Relaxed crystal structures

Cu16Zn7SnSi8Te16S16 (P2), relaxed in r2SCANh:
{"group": "P2", "cell": {"a": 11.21, "b": 11.248, "c": 11.277, "beta": 87.9}, "sites": [["Sn", "1a", 0, 0.2029, 0], ["Zn", "1a", 0, 0.7392, 0], ["Zn", "1b", 0, 0.2379, 0.5], ["Zn", "1b", 0, 0.7269, 0.5], ["Zn", "2e", 0.505, 0.4877, 0.2508], ["Zn", "2e", 0.4999, 0.988, 0.2489], ["Si", "2e", 0.0095, 0.0127, 0.2629], ["Si", "2e", -0.0005, 0.5229, 0.2501], ["Si", "1c", 0.5, 0.2703, 0], ["Si", "1c", 0.5, 0.7674, 0], ["Si", "1d", 0.5, 0.2681, 0.5], ["Si", "1d", 0.5, 0.7701, 0.5], ["Cu", "2e", 0.2513, -0.0048, 0.0295], ["Cu", "2e", 0.25, 0.5006, 0.0295], ["Cu", "2e", 0.2498, -0.0016, 0.5281], ["Cu", "2e", 0.2513, 0.5, 0.5295], ["Cu", "2e", 0.7526, 0.2467, 0.2768], ["Cu", "2e", 0.751, 0.7538, 0.2753], ["Cu", "2e", 0.7388, 0.2618, 0.7668], ["Cu", "2e", 0.7469, 0.7468, 0.7765], ["Te", "2e", 0.1349, 0.3915, 0.8654], ["Te", "2e", 0.1276, 0.8915, 0.867], ["Te", "2e", 0.1311, 0.39, 0.3703], ["Te", "2e", 0.1358, 0.8733, 0.3776], ["Te", "2e", 0.6345, 0.1356, 0.1159], ["Te", "2e", 0.6353, 0.637, 0.1177], ["Te", "2e", 0.631, 0.1351, 0.6158], ["Te", "2e", 0.6302, 0.6334, 0.6174], ["S", "2e", 0.1471, 0.1067, 0.1671], ["S", "2e", 0.1181, 0.6243, 0.1321], ["S", "2e", 0.115, 0.1207, 0.6304], ["S", "2e", 0.1207, 0.6235, 0.6339], ["S", "2e", 0.6196, 0.3697, 0.382], ["S", "2e", 0.6171, 0.8731, 0.3813], ["S", "2e", 0.6152, 0.3762, 0.8823], ["S", "2e", 0.6167, 0.8697, 0.8817]]}

Cu12Zn6TiSi5Te12S12 (C2), relaxed in r2SCANh:
{"group": "C2", "cell": {"a": 12.479, "b": 16.823, "c": 11.167, "beta": 115.49}, "sites": [["Ti", "2a", 0, 0.0162, 0], ["Si", "2a", 0, 0.3465, 0], ["Si", "2a", 0, 0.6803, 0], ["Si", "2b", 0, 0.0126, 0.5], ["Si", "2b", 0, 0.3468, 0.5], ["Si", "2b", 0, 0.6785, 0.5], ["Zn", "4c", -0.0013, 0.1593, 0.2521], ["Zn", "4c", -0.0031, 0.4918, 0.2486], ["Zn", "4c", 0.0011, 0.8237, 0.254], ["Cu", "4c", 0.2512, 0, 0.407], ["Cu", "4c", 0.2485, 0.3334, 0.4019], ["Cu", "4c", 0.25, 0.6668, 0.4041], ["Cu", "4c", 0.2516, 0.0014, 0.9005], ["Cu", "4c", 0.2485, 0.3334, 0.9001], ["Cu", "4c", 0.2472, 0.6697, 0.9032], ["Te", "4c", 0.1319, 0.2563, 0.1847], ["Te", "4c", 0.1301, 0.5903, 0.1861], ["Te", "4c", 0.1324, 0.9213, 0.1903], ["Te", "4c", 0.1326, 0.2563, 0.6833], ["Te", "4c", 0.1351, 0.5899, 0.6856], ["Te", "4c", 0.1331, 0.9228, 0.6845], ["S", "4c", 0.1176, 0.0808, 0.4415], ["S", "4c", 0.1162, 0.4146, 0.4393], ["S", "4c", 0.1182, 0.747, 0.4433], ["S", "4c", 0.1252, 0.0861, 0.9373], ["S", "4c", 0.119, 0.4145, 0.9427], ["S", "4c", 0.1165, 0.7498, 0.9419]]}

PbCu16Zn8Si7Te16S16 (P2), relaxed in r2SCANh:
{"group": "P2", "cell": {"a": 11.298, "b": 11.248, "c": 11.196, "beta": 88.81}, "sites": [["Zn", "1a", 0, 0.238, 0], ["Zn", "1a", 0, 0.7369, 0], ["Zn", "1b", 0, 0.2359, 0.5], ["Zn", "1b", 0, 0.7371, 0.5], ["Zn", "2e", 0.4939, 0.4903, 0.2555], ["Zn", "2e", 0.4999, 0.9837, 0.2519], ["Si", "2e", -0.0001, 0.019, 0.2512], ["Si", "2e", -0.0017, 0.5204, 0.2509], ["Pb", "1c", 0.5, 0.2714, 0], ["Si", "1c", 0.5, 0.7685, 0], ["Si", "1d", 0.5, 0.2691, 0.5], ["Si", "1d", 0.5, 0.7707, 0.5], ["Cu", "2e", 0.2448, -0.0039, 0.0295], ["Cu", "2e", 0.244, 0.5078, 0.029], ["Cu", "2e", 0.2496, 0.0002, 0.5276], ["Cu", "2e", 0.251, 0.5011, 0.5297], ["Cu", "2e", 0.7521, 0.2517, 0.281], ["Cu", "2e", 0.7475, 0.7494, 0.2774], ["Cu", "2e", 0.7578, 0.2497, 0.77], ["Cu", "2e", 0.7502, 0.7517, 0.7778], ["Te", "2e", 0.1331, 0.3856, 0.8687], ["Te", "2e", 0.1311, 0.882, 0.867], ["Te", "2e", 0.1294, 0.3875, 0.3734], ["Te", "2e", 0.1327, 0.8847, 0.3693], ["Te", "2e", 0.6473, 0.1197, 0.1303], ["Te", "2e", 0.6307, 0.6326, 0.1197], ["Te", "2e", 0.6325, 0.1336, 0.6184], ["Te", "2e", 0.6346, 0.6383, 0.6158], ["S", "2e", 0.117, 0.1213, 0.1334], ["S", "2e", 0.1146, 0.6253, 0.1348], ["S", "2e", 0.1167, 0.1212, 0.6307], ["S", "2e", 0.1191, 0.623, 0.6325], ["S", "2e", 0.6167, 0.3722, 0.3823], ["S", "2e", 0.6181, 0.8714, 0.3833], ["S", "2e", 0.6411, 0.3872, 0.862], ["S", "2e", 0.6182, 0.871, 0.8829]]}

Cu12Zn6SnSi5Te12S12 (C2), relaxed in r2SCANh:
{"group": "C2", "cell": {"a": 12.502, "b": 16.871, "c": 11.191, "beta": 115.37}, "sites": [["Sn", "2a", 0, 0.0135, 0], ["Si", "2a", 0, 0.3454, 0], ["Si", "2a", 0, 0.6813, 0], ["Si", "2b", 0, 0.0124, 0.5], ["Si", "2b", 0, 0.348, 0.5], ["Si", "2b", 0, 0.6788, 0.5], ["Zn", "4c", -0.0026, 0.1592, 0.2533], ["Zn", "4c", -0.0048, 0.492, 0.2467], ["Zn", "4c", 0.0016, 0.8238, 0.2544], ["Cu", "4c", 0.2536, 0.0011, 0.4096], ["Cu", "4c", 0.2479, 0.3336, 0.4009], ["Cu", "4c", 0.2493, 0.6666, 0.4043], ["Cu", "4c", 0.2552, 0.0003, 0.8985], ["Cu", "4c", 0.2459, 0.3319, 0.9013], ["Cu", "4c", 0.2457, 0.6713, 0.9015], ["Te", "4c", 0.1311, 0.2555, 0.1853], ["Te", "4c", 0.1287, 0.5913, 0.1866], ["Te", "4c", 0.1441, 0.9171, 0.2006], ["Te", "4c", 0.1325, 0.2568, 0.6812], ["Te", "4c", 0.1346, 0.5905, 0.6855], ["Te", "4c", 0.1328, 0.9225, 0.6846], ["S", "4c", 0.1174, 0.0808, 0.4417], ["S", "4c", 0.1147, 0.4153, 0.4365], ["S", "4c", 0.1186, 0.7473, 0.4443], ["S", "4c", 0.1335, 0.089, 0.9347], ["S", "4c", 0.1189, 0.4141, 0.944], ["S", "4c", 0.1159, 0.7508, 0.941]]}

Cu16Zn7PdSi8Te16S16 (P2), relaxed in r2SCANh:
{"group": "P2", "cell": {"a": 11.112, "b": 11.263, "c": 11.195, "beta": 88.56}, "sites": [["Pd", "1a", 0, 0.2368, 0], ["Zn", "1a", 0, 0.739, 0], ["Zn", "1b", 0, 0.2382, 0.5], ["Zn", "1b", 0, 0.7366, 0.5], ["Zn", "2e", 0.4981, 0.4859, 0.2495], ["Zn", "2e", 0.502, 0.9894, 0.2477], ["Si", "2e", -0.0006, 0.017, 0.2551], ["Si", "2e", 0.0009, 0.5249, 0.2528], ["Si", "1c", 0.5, 0.2693, 0], ["Si", "1c", 0.5, 0.7691, 0], ["Si", "1d", 0.5, 0.2696, 0.5], ["Si", "1d", 0.5, 0.7702, 0.5], ["Cu", "2e", 0.2434, 0.0015, 0.0316], ["Cu", "2e", 0.2473, 0.4998, 0.0254], ["Cu", "2e", 0.2509, -0.0005, 0.527], ["Cu", "2e", 0.2505, 0.4986, 0.5278], ["Cu", "2e", 0.756, 0.255, 0.2732], ["Cu", "2e", 0.7487, 0.7508, 0.2778], ["Cu", "2e", 0.7523, 0.2466, 0.7786], ["Cu", "2e", 0.7476, 0.7512, 0.7779], ["Te", "2e", 0.1225, 0.3885, 0.8704], ["Te", "2e", 0.1336, 0.8854, 0.8674], ["Te", "2e", 0.1336, 0.3858, 0.3674], ["Te", "2e", 0.1339, 0.8821, 0.3711], ["Te", "2e", 0.6365, 0.1362, 0.1163], ["Te", "2e", 0.633, 0.6335, 0.1197], ["Te", "2e", 0.6327, 0.1349, 0.6191], ["Te", "2e", 0.6329, 0.6348, 0.6181], ["S", "2e", 0.1128, 0.1189, 0.1393], ["S", "2e", 0.1196, 0.6246, 0.1328], ["S", "2e", 0.1198, 0.1223, 0.6306], ["S", "2e", 0.1199, 0.6238, 0.6303], ["S", "2e", 0.6188, 0.3715, 0.3808], ["S", "2e", 0.6175, 0.8728, 0.3819], ["S", "2e", 0.6205, 0.371, 0.8832], ["S", "2e", 0.6182, 0.8731, 0.8833]]}

Cu16Zn8GeSi8Te15S16 (P1), relaxed in r2SCANh:
{"group": "P1", "cell": {"a": 11.233, "b": 11.131, "c": 11.137, "alpha": 90.41, "beta": 88.97, "gamma": 90.42}, "sites": [["Ge", "1a", 0.1388, 0.3862, 0.3612], ["Zn", "1a", 0, 0.2402, 0.0023], ["Zn", "1a", -0.0006, 0.74, 0.0027], ["Zn", "1a", 0.0173, 0.2611, 0.4972], ["Zn", "1a", -0.0031, 0.7396, 0.4974], ["Zn", "1a", 0.5027, 0.4852, 0.2488], ["Zn", "1a", 0.5016, 0.4867, 0.7524], ["Zn", "1a", 0.4997, 0.988, 0.2506], ["Zn", "1a", 0.4984, 0.9858, 0.7492], ["Si", "1a", 0.0015, 0.0256, 0.2542], ["Si", "1a", 0.0014, 0.0212, 0.749], ["Si", "1a", 0.009, 0.5191, 0.259], ["Si", "1a", -0.0032, 0.5182, 0.7517], ["Si", "1a", 0.503, 0.2693, -0.0008], ["Si", "1a", 0.4999, 0.7699, -0.0002], ["Si", "1a", 0.5014, 0.2682, 0.499], ["Si", "1a", 0.4955, 0.7658, 0.4999], ["Cu", "1a", 0.2465, 0.0046, 0.0314], ["Cu", "1a", 0.2484, 0.5018, 0.0312], ["Cu", "1a", 0.2491, 0.0013, 0.5298], ["Cu", "1a", 0.2513, 0.4978, 0.5318], ["Cu", "1a", 0.7511, 0.0004, 0.9718], ["Cu", "1a", 0.7539, 0.5002, 0.9751], ["Cu", "1a", 0.7536, 0.002, 0.4697], ["Cu", "1a", 0.7531, 0.501, 0.4719], ["Cu", "1a", 0.7524, 0.2495, 0.2794], ["Cu", "1a", 0.7504, 0.7542, 0.2796], ["Cu", "1a", 0.7508, 0.2467, 0.7788], ["Cu", "1a", 0.7487, 0.7506, 0.7777], ["Cu", "1a", 0.2505, 0.2489, 0.7239], ["Cu", "1a", 0.2461, 0.7448, 0.7194], ["Cu", "1a", 0.2516, 0.2656, 0.231], ["Cu", "1a", 0.2493, 0.7524, 0.2189], ["Te", "1a", 0.133, 0.886, 0.3683], ["Te", "1a", 0.1327, 0.3858, 0.8687], ["Te", "1a", 0.1329, 0.8847, 0.868], ["Te", "1a", 0.8646, 0.3839, 0.633], ["Te", "1a", 0.8664, 0.8848, 0.6312], ["Te", "1a", 0.8711, 0.3861, 0.1361], ["Te", "1a", 0.8682, 0.8893, 0.1334], ["Te", "1a", 0.6341, 0.1346, 0.1193], ["Te", "1a", 0.6339, 0.6365, 0.1189], ["Te", "1a", 0.6323, 0.1324, 0.6179], ["Te", "1a", 0.6309, 0.6335, 0.6173], ["Te", "1a", 0.3676, 0.1336, 0.8818], ["Te", "1a", 0.3662, 0.6332, 0.881], ["Te", "1a", 0.3662, 0.1344, 0.3812], ["Te", "1a", 0.3602, 0.6272, 0.3755], ["S", "1a", 0.1216, 0.131, 0.1388], ["S", "1a", 0.1158, 0.625, 0.1306], ["S", "1a", 0.1173, 0.1236, 0.632], ["S", "1a", 0.1144, 0.6165, 0.6267], ["S", "1a", 0.884, 0.1217, 0.869], ["S", "1a", 0.8815, 0.6244, 0.8682], ["S", "1a", 0.8875, 0.1288, 0.3726], ["S", "1a", 0.8806, 0.6244, 0.3667], ["S", "1a", 0.6191, 0.3716, 0.3825], ["S", "1a", 0.6138, 0.8701, 0.3837], ["S", "1a", 0.6214, 0.3713, 0.8822], ["S", "1a", 0.6175, 0.8723, 0.8818], ["S", "1a", 0.3821, 0.3691, 0.618], ["S", "1a", 0.3782, 0.8689, 0.6171], ["S", "1a", 0.3853, 0.3733, 0.1142], ["S", "1a", 0.3816, 0.8732, 0.1167]]}

Cu15Zn8InSi8Te16S16 (P1), relaxed in r2SCANh:
{"group": "P1", "cell": {"a": 11.405, "b": 11.228, "c": 11.144, "alpha": 89.96, "beta": 88.57, "gamma": 90.34}, "sites": [["In", "1a", 0.2854, 0.5685, 0.6116], ["Zn", "1a", 0.0055, 0.2407, -0.0024], ["Zn", "1a", -0.004, 0.7345, -0.0016], ["Zn", "1a", 0.0038, 0.244, 0.5003], ["Zn", "1a", 0.9741, 0.748, 0.4879], ["Zn", "1a", 0.5015, 0.4815, 0.2505], ["Zn", "1a", 0.5053, 0.4824, 0.7519], ["Zn", "1a", 0.5012, 0.9896, 0.2498], ["Zn", "1a", 0.5033, 0.988, 0.7546], ["Si", "1a", 0.0024, 0.0234, 0.2486], ["Si", "1a", 0.0011, 0.019, 0.7492], ["Si", "1a", 0.0012, 0.5184, 0.2514], ["Si", "1a", 0.979, 0.522, 0.7505], ["Si", "1a", 0.498, 0.268, 0.0027], ["Si", "1a", 0.5044, 0.771, 0.0115], ["Si", "1a", 0.5075, 0.2568, 0.499], ["Si", "1a", 0.5055, 0.7734, 0.4935], ["Cu", "1a", 0.2467, 0.0014, 0.0296], ["Cu", "1a", 0.246, 0.5, 0.0264], ["Cu", "1a", 0.2471, 0.0019, 0.5234], ["Cu", "1a", 0.7517, 0.0027, 0.9719], ["Cu", "1a", 0.7452, 0.4939, 0.9814], ["Cu", "1a", 0.7556, 0.0036, 0.4666], ["Cu", "1a", 0.7479, 0.4964, 0.4736], ["Cu", "1a", 0.752, 0.2488, 0.2787], ["Cu", "1a", 0.7533, 0.7545, 0.2755], ["Cu", "1a", 0.7477, 0.2435, 0.7832], ["Cu", "1a", 0.7452, 0.7499, 0.7808], ["Cu", "1a", 0.249, 0.247, 0.7242], ["Cu", "1a", 0.2906, 0.7773, 0.746], ["Cu", "1a", 0.2459, 0.2597, 0.2311], ["Cu", "1a", 0.2449, 0.7559, 0.2171], ["Te", "1a", 0.1377, 0.3998, 0.3798], ["Te", "1a", 0.1274, 0.8841, 0.3688], ["Te", "1a", 0.1292, 0.3925, 0.8601], ["Te", "1a", 0.1326, 0.8829, 0.87], ["Te", "1a", 0.8583, 0.3782, 0.6328], ["Te", "1a", 0.8593, 0.8911, 0.6361], ["Te", "1a", 0.8716, 0.3815, 0.1327], ["Te", "1a", 0.8703, 0.8882, 0.1297], ["Te", "1a", 0.6337, 0.1354, 0.1186], ["Te", "1a", 0.6354, 0.6338, 0.126], ["Te", "1a", 0.6386, 0.1273, 0.6187], ["Te", "1a", 0.6312, 0.6359, 0.6163], ["Te", "1a", 0.3665, 0.1339, 0.8831], ["Te", "1a", 0.3789, 0.6344, 0.8921], ["Te", "1a", 0.3681, 0.1338, 0.3777], ["Te", "1a", 0.3724, 0.642, 0.3692], ["S", "1a", 0.1213, 0.1274, 0.1344], ["S", "1a", 0.1156, 0.6226, 0.1309], ["S", "1a", 0.118, 0.1219, 0.6313], ["S", "1a", 0.0664, 0.6438, 0.6384], ["S", "1a", 0.8875, 0.1217, 0.8693], ["S", "1a", 0.868, 0.6198, 0.8758], ["S", "1a", 0.8874, 0.1253, 0.3675], ["S", "1a", 0.8749, 0.6175, 0.3623], ["S", "1a", 0.6186, 0.3672, 0.382], ["S", "1a", 0.6234, 0.8762, 0.3785], ["S", "1a", 0.6189, 0.3678, 0.886], ["S", "1a", 0.618, 0.8723, 0.8878], ["S", "1a", 0.397, 0.3513, 0.6215], ["S", "1a", 0.3903, 0.8818, 0.6087], ["S", "1a", 0.3803, 0.3729, 0.1172], ["S", "1a", 0.3829, 0.8765, 0.1199]]}

KCu15Zn8Si8Te16S16 (P1), no spin, relaxed in r2SCANh:
{"group": "P1", "cell": {"a": 11.388, "b": 11.26, "c": 11.136, "alpha": 90, "beta": 88.77, "gamma": 90.93}, "sites": [["K", "1a", 0.2515, 0.5031, 0.5951], ["Zn", "1a", 0.0016, 0.2394, 0.0003], ["Zn", "1a", -0.0045, 0.7407, 0.0014], ["Zn", "1a", 0.0022, 0.2433, 0.4988], ["Zn", "1a", 0.985, 0.7473, 0.4919], ["Zn", "1a", 0.5002, 0.4867, 0.2526], ["Zn", "1a", 0.5142, 0.4843, 0.7552], ["Zn", "1a", 0.4996, 0.9863, 0.2498], ["Zn", "1a", 0.5021, 0.9893, 0.7483], ["Si", "1a", 0.0018, 0.0226, 0.2495], ["Si", "1a", 0.0001, 0.0212, 0.7499], ["Si", "1a", -0.001, 0.5201, 0.2463], ["Si", "1a", 0.9868, 0.5319, 0.756], ["Si", "1a", 0.5018, 0.269, 0.0028], ["Si", "1a", 0.4998, 0.7701, -0.0008], ["Si", "1a", 0.515, 0.2576, 0.5005], ["Si", "1a", 0.4995, 0.7705, 0.4968], ["Cu", "1a", 0.2505, 0.0027, 0.0362], ["Cu", "1a", 0.2489, 0.5012, 0.0258], ["Cu", "1a", 0.2497, 0.001, 0.527], ["Cu", "1a", 0.7509, 0.0023, 0.972], ["Cu", "1a", 0.7459, 0.4983, 0.9817], ["Cu", "1a", 0.7556, -0.0022, 0.4641], ["Cu", "1a", 0.7505, 0.4997, 0.4726], ["Cu", "1a", 0.7522, 0.2486, 0.2786], ["Cu", "1a", 0.7487, 0.7516, 0.2768], ["Cu", "1a", 0.7516, 0.2476, 0.7773], ["Cu", "1a", 0.7472, 0.7522, 0.7794], ["Cu", "1a", 0.2497, 0.2398, 0.7317], ["Cu", "1a", 0.2509, 0.7641, 0.7331], ["Cu", "1a", 0.2537, 0.2527, 0.224], ["Cu", "1a", 0.2476, 0.7515, 0.2195], ["Te", "1a", 0.1314, 0.3897, 0.3622], ["Te", "1a", 0.1312, 0.886, 0.3667], ["Te", "1a", 0.1286, 0.391, 0.8634], ["Te", "1a", 0.1303, 0.8926, 0.8762], ["Te", "1a", 0.8665, 0.3878, 0.6324], ["Te", "1a", 0.8625, 0.8899, 0.6335], ["Te", "1a", 0.8675, 0.3828, 0.1302], ["Te", "1a", 0.8666, 0.8882, 0.1321], ["Te", "1a", 0.6331, 0.1338, 0.1194], ["Te", "1a", 0.6296, 0.6364, 0.1192], ["Te", "1a", 0.6454, 0.125, 0.6154], ["Te", "1a", 0.633, 0.637, 0.6152], ["Te", "1a", 0.3698, 0.1307, 0.887], ["Te", "1a", 0.37, 0.6326, 0.8776], ["Te", "1a", 0.3708, 0.1344, 0.3809], ["Te", "1a", 0.3695, 0.6386, 0.3747], ["S", "1a", 0.1194, 0.1261, 0.1334], ["S", "1a", 0.1158, 0.6235, 0.1283], ["S", "1a", 0.1178, 0.1229, 0.6307], ["S", "1a", 0.0803, 0.6641, 0.6567], ["S", "1a", 0.885, 0.1233, 0.8678], ["S", "1a", 0.8695, 0.6238, 0.8776], ["S", "1a", 0.886, 0.1234, 0.367], ["S", "1a", 0.8795, 0.6208, 0.3623], ["S", "1a", 0.6213, 0.37, 0.3811], ["S", "1a", 0.6188, 0.8729, 0.3803], ["S", "1a", 0.6243, 0.3678, 0.8868], ["S", "1a", 0.617, 0.8736, 0.8824], ["S", "1a", 0.4169, 0.3359, 0.6412], ["S", "1a", 0.3831, 0.873, 0.6154], ["S", "1a", 0.3839, 0.3734, 0.1157], ["S", "1a", 0.3827, 0.8706, 0.116]]}

Cu16Zn7GeSi8Te16S16 (P2), relaxed in r2SCANh:
{"group": "P2", "cell": {"a": 11.218, "b": 11.222, "c": 11.234, "beta": 88.05}, "sites": [["Ge", "1a", 0, 0.2155, 0], ["Zn", "1a", 0, 0.7399, 0], ["Zn", "1b", 0, 0.2382, 0.5], ["Zn", "1b", 0, 0.7299, 0.5], ["Zn", "2e", 0.5035, 0.4878, 0.2508], ["Zn", "2e", 0.5002, 0.9879, 0.2489], ["Si", "2e", 0.0071, 0.0159, 0.2592], ["Si", "2e", 0.0005, 0.5222, 0.2495], ["Si", "1c", 0.5, 0.2703, 0], ["Si", "1c", 0.5, 0.7676, 0], ["Si", "1d", 0.5, 0.2683, 0.5], ["Si", "1d", 0.5, 0.7702, 0.5], ["Cu", "2e", 0.2505, -0.0032, 0.0301], ["Cu", "2e", 0.2495, 0.4998, 0.0287], ["Cu", "2e", 0.2495, -0.0012, 0.5283], ["Cu", "2e", 0.2508, 0.5, 0.5299], ["Cu", "2e", 0.7523, 0.2481, 0.2761], ["Cu", "2e", 0.7511, 0.7533, 0.2757], ["Cu", "2e", 0.741, 0.2586, 0.7692], ["Cu", "2e", 0.7475, 0.7479, 0.7768], ["Te", "2e", 0.1316, 0.3879, 0.8684], ["Te", "2e", 0.1289, 0.8908, 0.8674], ["Te", "2e", 0.1319, 0.3891, 0.3699], ["Te", "2e", 0.1348, 0.877, 0.3749], ["Te", "2e", 0.6341, 0.1355, 0.1162], ["Te", "2e", 0.6349, 0.6362, 0.1182], ["Te", "2e", 0.6314, 0.1347, 0.6164], ["Te", "2e", 0.6311, 0.634, 0.6173], ["S", "2e", 0.1382, 0.1134, 0.1569], ["S", "2e", 0.1184, 0.6243, 0.1316], ["S", "2e", 0.116, 0.1218, 0.6307], ["S", "2e", 0.1198, 0.623, 0.6344], ["S", "2e", 0.6193, 0.3703, 0.3817], ["S", "2e", 0.6175, 0.8729, 0.3814], ["S", "2e", 0.6159, 0.3754, 0.8822], ["S", "2e", 0.617, 0.8704, 0.8819]]}

Cu12Zn6GeSi5Te12S12 (C2), relaxed in r2SCANh:
{"group": "C2", "cell": {"a": 12.439, "b": 16.824, "c": 11.162, "beta": 115.34}, "sites": [["Ge", "2a", 0, 0.0127, 0], ["Si", "2a", 0, 0.3461, 0], ["Si", "2a", 0, 0.6804, 0], ["Si", "2b", 0, 0.013, 0.5], ["Si", "2b", 0, 0.3474, 0.5], ["Si", "2b", 0, 0.6795, 0.5], ["Zn", "4c", -0.0017, 0.1585, 0.2502], ["Zn", "4c", -0.0017, 0.4919, 0.2488], ["Zn", "4c", 0.0008, 0.8246, 0.2517], ["Cu", "4c", 0.2504, 0.0002, 0.4045], ["Cu", "4c", 0.2489, 0.3334, 0.4022], ["Cu", "4c", 0.2496, 0.6666, 0.4036], ["Cu", "4c", 0.2513, 0.0002, 0.9015], ["Cu", "4c", 0.2486, 0.3329, 0.9026], ["Cu", "4c", 0.2488, 0.6681, 0.9031], ["Te", "4c", 0.1322, 0.2561, 0.1852], ["Te", "4c", 0.1318, 0.5904, 0.1856], ["Te", "4c", 0.1371, 0.921, 0.19], ["Te", "4c", 0.1331, 0.257, 0.6836], ["Te", "4c", 0.1336, 0.5902, 0.6852], ["Te", "4c", 0.133, 0.9229, 0.6847], ["S", "4c", 0.1176, 0.0814, 0.4412], ["S", "4c", 0.1171, 0.4152, 0.4397], ["S", "4c", 0.1183, 0.7478, 0.4424], ["S", "4c", 0.1242, 0.0841, 0.9391], ["S", "4c", 0.1184, 0.4146, 0.9423], ["S", "4c", 0.1173, 0.7489, 0.9409]]}

Cu16Zn8RuSi7Te16S16 (P2), relaxed in r2SCANh:
{"group": "P2", "cell": {"a": 11.211, "b": 11.211, "c": 11.149, "beta": 88.73}, "sites": [["Zn", "1a", 0, 0.238, 0], ["Zn", "1a", 0, 0.7381, 0], ["Zn", "1b", 0, 0.2362, 0.5], ["Zn", "1b", 0, 0.7372, 0.5], ["Zn", "2e", 0.4963, 0.4855, 0.251], ["Zn", "2e", 0.5023, 0.9865, 0.2485], ["Si", "2e", -0.0002, 0.0201, 0.2495], ["Si", "2e", -0.0009, 0.5193, 0.2497], ["Ru", "1c", 0.5, 0.2774, 0], ["Si", "1c", 0.5, 0.7681, 0], ["Si", "1d", 0.5, 0.2691, 0.5], ["Si", "1d", 0.5, 0.7705, 0.5], ["Cu", "2e", 0.2495, -0.0021, 0.0269], ["Cu", "2e", 0.2494, 0.5002, 0.0315], ["Cu", "2e", 0.2498, 0.0003, 0.5277], ["Cu", "2e", 0.2511, 0.5005, 0.5296], ["Cu", "2e", 0.747, 0.2464, 0.2751], ["Cu", "2e", 0.7481, 0.748, 0.2776], ["Cu", "2e", 0.7518, 0.2518, 0.7742], ["Cu", "2e", 0.75, 0.7504, 0.7776], ["Te", "2e", 0.134, 0.3846, 0.8687], ["Te", "2e", 0.1339, 0.8843, 0.8676], ["Te", "2e", 0.132, 0.3859, 0.3708], ["Te", "2e", 0.1324, 0.885, 0.3685], ["Te", "2e", 0.6304, 0.1342, 0.1151], ["Te", "2e", 0.632, 0.632, 0.1186], ["Te", "2e", 0.6321, 0.1336, 0.6192], ["Te", "2e", 0.6331, 0.6355, 0.6178], ["S", "2e", 0.119, 0.1221, 0.1321], ["S", "2e", 0.1172, 0.6228, 0.1328], ["S", "2e", 0.1188, 0.1223, 0.6329], ["S", "2e", 0.1183, 0.6221, 0.6323], ["S", "2e", 0.618, 0.3709, 0.3816], ["S", "2e", 0.6187, 0.8719, 0.3821], ["S", "2e", 0.6255, 0.3746, 0.8759], ["S", "2e", 0.6181, 0.8709, 0.8824]]}

Cu16Zn8TiSi7Te16S16 (P2), relaxed in r2SCANh:
{"group": "P2", "cell": {"a": 11.244, "b": 11.22, "c": 11.167, "beta": 88.73}, "sites": [["Zn", "1a", 0, 0.238, 0], ["Zn", "1a", 0, 0.7373, 0], ["Zn", "1b", 0, 0.2369, 0.5], ["Zn", "1b", 0, 0.7377, 0.5], ["Zn", "2e", 0.499, 0.49, 0.2528], ["Zn", "2e", 0.4996, 0.9851, 0.2528], ["Si", "2e", 0.001, 0.02, 0.2492], ["Si", "2e", -0.001, 0.5196, 0.2505], ["Ti", "1c", 0.5, 0.2749, 0], ["Si", "1c", 0.5, 0.7706, 0], ["Si", "1d", 0.5, 0.27, 0.5], ["Si", "1d", 0.5, 0.77, 0.5], ["Cu", "2e", 0.2483, -0.001, 0.0256], ["Cu", "2e", 0.2475, 0.5038, 0.0289], ["Cu", "2e", 0.2489, 0.0006, 0.5284], ["Cu", "2e", 0.2498, 0.5004, 0.5281], ["Cu", "2e", 0.7509, 0.2503, 0.2799], ["Cu", "2e", 0.7494, 0.7505, 0.2781], ["Cu", "2e", 0.7509, 0.2514, 0.7761], ["Cu", "2e", 0.7495, 0.7514, 0.7783], ["Te", "2e", 0.1338, 0.3851, 0.8688], ["Te", "2e", 0.1317, 0.8838, 0.868], ["Te", "2e", 0.1314, 0.3854, 0.3699], ["Te", "2e", 0.133, 0.8852, 0.3686], ["Te", "2e", 0.6319, 0.1313, 0.1237], ["Te", "2e", 0.6327, 0.6354, 0.1187], ["Te", "2e", 0.6334, 0.1349, 0.6178], ["Te", "2e", 0.6337, 0.6364, 0.6178], ["S", "2e", 0.1192, 0.1226, 0.1316], ["S", "2e", 0.1166, 0.6233, 0.1338], ["S", "2e", 0.1169, 0.1218, 0.6326], ["S", "2e", 0.1186, 0.6225, 0.6321], ["S", "2e", 0.6181, 0.3725, 0.3824], ["S", "2e", 0.6185, 0.8718, 0.3832], ["S", "2e", 0.6248, 0.3802, 0.8744], ["S", "2e", 0.6184, 0.8732, 0.8828]]}
